Relaxed surfaces of La3SnO2 (I4/mmm)

Miller indices refer to the conventional cell with roughly a = 4.8 Å, c = 12.2 Å. A slab's termination, or an adsorbate's site, needn't be the most stable one. Unless it was free, the lattice is the bulk crystal's, which may come from another functional.

A (001) slab (18 La, 12 O and 6 Sn atoms), relaxed in r2SCAN:
36
Lattice="6.8265 0 0 0 6.8265 0 0 0 33.9854" pbc="T T F"
La 2.826 2.833 8.039
La 0.577 6.246 8.039
O 2.356 0.708 8.452
O 1.047 4.122 8.452
La 0.012 3.388 10.627
La 3.39 6.802 10.627
Sn 3.474 3.351 11.109
Sn 6.755 6.765 11.109
O 0.015 3.366 13.058
O 3.387 6.779 13.058
La 1.704 1.662 13.76
La 5.117 1.658 13.758
La 1.698 5.075 13.76
La 5.112 5.071 13.758
O 3.398 3.365 14.489
O 0.004 6.778 14.489
La 3.406 3.369 16.856
Sn 6.817 3.369 16.856
Sn 3.412 6.782 16.856
La 6.823 6.782 16.856
O 3.398 3.372 19.224
O 0.004 6.785 19.224
La 1.698 1.662 19.953
La 5.112 1.666 19.955
La 1.704 5.075 19.953
La 5.117 5.079 19.955
O 0.015 3.372 20.655
O 3.387 6.785 20.655
Sn 3.474 3.386 22.604
Sn 6.755 6.799 22.604
La 0.012 3.349 23.086
La 3.39 6.762 23.086
O 1.047 2.616 25.26
O 2.356 6.029 25.26
La 0.577 0.491 25.674
La 2.826 3.905 25.674

A (001) slab (9 La, 6 O and 3 Sn atoms), relaxed in r2SCAN with the first 6 atoms held:
18
Lattice="4.827 0 0 0 4.827 0 0 0 31.5789" pbc="T T F"
O 2.414 2.414 13.935
La 2.414 0 14.586
La 0 2.414 14.586
O 0 0 15.237
La 0 0 17.644
Sn 2.414 2.414 17.644
O 0 0 7.968
La 2.414 0 8.617
La 0 2.414 8.617
O 2.414 2.414 8.827
Sn 0 0 11.429
La 2.414 2.414 11.557
O 0 0 19.988
La 2.414 0 20.746
La 0 2.414 20.746
O 2.414 2.414 21.438
Sn 0 0 23.446
La 2.414 2.414 23.774

A (110) slab (30 La, 20 O and 10 Sn atoms), relaxed in r2SCAN:
60
Lattice="6.8265 0 0 0 12.2302 0 0 0 32.7061" pbc="T T F"
La 5.12 3.058 8.237
La 5.12 9.173 8.237
Sn 3.623 0 9.489
Sn 6.617 6.115 9.489
O 6.736 2.331 9.6
O 3.503 3.784 9.6
O 3.503 8.447 9.6
O 6.736 9.899 9.6
La 0.144 0 9.717
La 3.269 6.115 9.717
La 1.707 3.058 10.979
La 1.707 9.173 10.979
La 5.12 3.058 11.442
La 5.12 9.173 11.442
La 3.361 0 12.942
O 3.307 2.399 12.928
O 0.107 3.717 12.928
La 0.052 6.115 12.942
O 0.107 8.514 12.928
O 3.307 9.832 12.928
Sn 6.765 0 12.97
Sn 3.475 6.115 12.97
La 1.707 3.058 14.596
La 1.707 9.173 14.596
La 5.12 3.058 14.698
La 5.12 9.173 14.698
La 0.034 0 16.353
Sn 3.459 0 16.353
O 0.065 2.399 16.353
O 3.348 3.716 16.353
La 3.379 6.115 16.353
Sn 6.781 6.115 16.353
O 3.348 8.514 16.353
O 0.065 9.831 16.353
La 5.12 3.058 18.008
La 5.12 9.173 18.008
La 1.707 3.058 18.11
La 1.707 9.173 18.11
Sn 6.765 0 19.736
Sn 3.475 6.115 19.736
La 3.361 0 19.764
O 3.307 2.399 19.778
O 0.107 3.717 19.778
La 0.052 6.115 19.764
O 0.107 8.514 19.778
O 3.307 9.832 19.778
La 5.12 3.058 21.264
La 5.12 9.173 21.264
La 1.707 3.058 21.727
La 1.707 9.173 21.727
La 0.144 0 22.989
La 3.269 6.115 22.989
O 6.736 2.331 23.106
O 3.503 3.784 23.106
O 3.503 8.447 23.106
O 6.736 9.899 23.106
Sn 3.623 0 23.217
Sn 6.617 6.115 23.217
La 5.12 3.058 24.469
La 5.12 9.173 24.469

A (103) slab (30 La, 20 O and 10 Sn atoms), relaxed in r2SCAN:
60
Lattice="4.827 0 0 0 18.9547 0 0 0 31.2129" pbc="T T F"
La 0 18.805 8.102
La 0 3.946 8.699
O 2.414 4.015 9.224
O 0 13.199 9.408
La 2.414 13.39 9.378
La 0 10.734 9.534
O 0 1.488 9.615
Sn 0 7.461 9.634
O 2.414 11.12 9.664
Sn 2.414 17.234 9.669
La 2.414 1.897 10.278
La 2.414 5.75 10.896
La 0 15.307 11.049
La 2.414 9.528 11.59
La 0 0.124 11.872
O 0 10.159 11.891
O 2.414 0.526 12.391
Sn 0 3.832 12.521
Sn 2.414 13.685 12.7
O 2.414 7.281 12.773
O 0 16.828 12.881
La 0 7.772 13.16
La 2.414 17.215 13.394
La 0 11.65 13.798
La 2.414 2.057 14.197
La 2.414 5.906 14.766
La 0 15.444 14.958
O 0 6.314 15.259
Sn 2.414 9.747 15.391
O 2.414 15.873 15.475
O 0 13.075 15.738
Sn 0 0.246 15.822
O 2.414 3.679 15.954
La 2.414 13.504 16.255
La 0 4.087 16.447
La 0 7.936 17.016
La 2.414 17.298 17.415
La 0 11.733 17.819
La 2.414 2.221 18.053
O 2.414 12.119 18.331
O 0 2.712 18.439
Sn 0 15.263 18.513
Sn 2.414 6.161 18.692
O 0 9.467 18.822
La 2.414 9.869 19.341
O 2.414 18.789 19.322
La 0 0.465 19.623
La 2.414 13.641 20.164
La 0 4.243 20.317
La 0 8.096 20.935
Sn 0 11.714 21.544
O 0 17.828 21.548
Sn 2.414 2.532 21.579
O 2.414 8.505 21.598
La 2.414 18.214 21.679
La 0 15.558 21.835
O 2.414 15.749 21.805
O 0 5.978 21.989
La 2.414 6.047 22.514
La 2.414 10.143 23.111

A (100) slab (60 La, 40 O and 20 Sn atoms), relaxed in r2SCAN:
120
Lattice="12.2302 0 0 0 19.3081 0 0 0 25.2941" pbc="T T F"
La 3.739 1.735 7.536
La 8.497 3.078 7.536
La 3.402 7.541 7.589
La 8.833 16.583 7.59
La 8.782 7.463 7.708
La 8.753 11.999 7.745
La 3.482 12.123 7.745
La 3.453 16.663 7.709
O 9.705 5.08 7.805
La 12.134 5.191 7.82
La 0.101 18.933 7.821
O 2.53 19.039 7.805
Sn 5.955 4.91 7.91
O 2.138 5.63 7.883
La 12.177 9.777 7.914
La 0.058 14.346 7.915
O 10.097 18.495 7.884
Sn 6.281 19.212 7.91
O 2.328 9.698 7.951
Sn 6.126 9.735 7.997
O 9.793 9.786 7.992
O 2.441 14.333 7.993
Sn 6.109 14.388 7.998
O 9.906 14.424 7.952
La 9.214 0.027 9.853
O 3.734 2.28 9.89
Sn 0.005 2.408 9.921
O 8.502 2.535 9.891
La 3.021 4.789 9.853
O 3.618 7.295 10.009
O 8.617 16.83 10.011
O 8.482 7.324 10.123
O 3.754 16.798 10.125
La 6.118 2.407 10.248
La 9.199 4.988 10.221
O 3.675 12.061 10.192
O 8.561 12.06 10.191
La 3.037 19.135 10.223
La 6.071 7.308 10.261
Sn 12.021 7.378 10.332
La 2.934 9.72 10.269
La 9.244 9.693 10.343
La 2.993 14.429 10.34
La 9.301 14.403 10.269
Sn 0.214 16.744 10.333
La 6.165 16.816 10.262
Sn 0.002 12.061 10.407
La 6.118 12.061 10.374
O 9.785 0.031 12.356
O 2.45 4.786 12.356
La 12.205 0.022 12.47
La 3.104 2.403 12.452
La 9.132 2.413 12.454
La 0.032 4.794 12.469
La 3.071 7.169 12.509
La 9.167 16.956 12.509
Sn 6.175 4.835 12.564
O 9.852 4.82 12.566
O 2.383 19.303 12.567
Sn 6.056 19.289 12.564
La 9.164 7.3 12.731
O 2.384 9.649 12.674
Sn 6.061 9.634 12.676
Sn 6.18 14.488 12.676
O 9.853 14.474 12.673
La 3.069 16.822 12.731
La 12.204 9.675 12.771
La 3.104 12.057 12.786
La 9.132 12.066 12.788
La 0.031 14.447 12.77
O 9.786 9.683 12.884
O 2.451 14.439 12.884
Sn 0.004 2.409 14.833
La 9.243 0.04 14.9
La 6.117 2.408 14.866
La 2.992 4.776 14.897
Sn 0.215 7.091 14.908
Sn 12.022 17.033 14.907
La 2.935 0.066 14.971
O 3.674 2.409 15.049
O 8.561 2.408 15.048
La 9.302 4.749 14.971
La 6.165 7.161 14.979
La 3.036 9.481 15.019
La 6.118 12.062 14.992
La 9.199 14.643 15.017
La 6.071 16.961 14.978
O 3.754 7.145 15.117
O 8.482 16.98 15.114
O 8.618 7.175 15.231
O 3.619 16.947 15.229
O 3.734 11.934 15.349
Sn 0.001 12.061 15.319
La 9.215 9.68 15.387
O 8.502 12.189 15.35
La 3.022 14.442 15.387
Sn 6.127 0.081 17.242
O 9.795 0.136 17.247
O 2.443 4.683 17.248
Sn 6.109 4.734 17.243
O 2.33 0.045 17.288
La 12.178 0.123 17.325
La 0.059 4.692 17.326
O 9.908 4.771 17.289
Sn 6.281 9.559 17.329
Sn 5.955 14.565 17.33
O 10.098 8.839 17.357
La 0.102 9.278 17.42
O 2.531 9.389 17.435
O 9.706 14.738 17.435
La 12.135 14.844 17.419
O 2.139 15.283 17.356
La 8.754 2.346 17.495
La 3.482 2.47 17.495
La 3.454 7.006 17.532
La 8.783 17.115 17.531
La 3.403 17.194 17.65
La 8.834 6.928 17.651
La 3.739 11.391 17.704
La 8.497 12.734 17.704
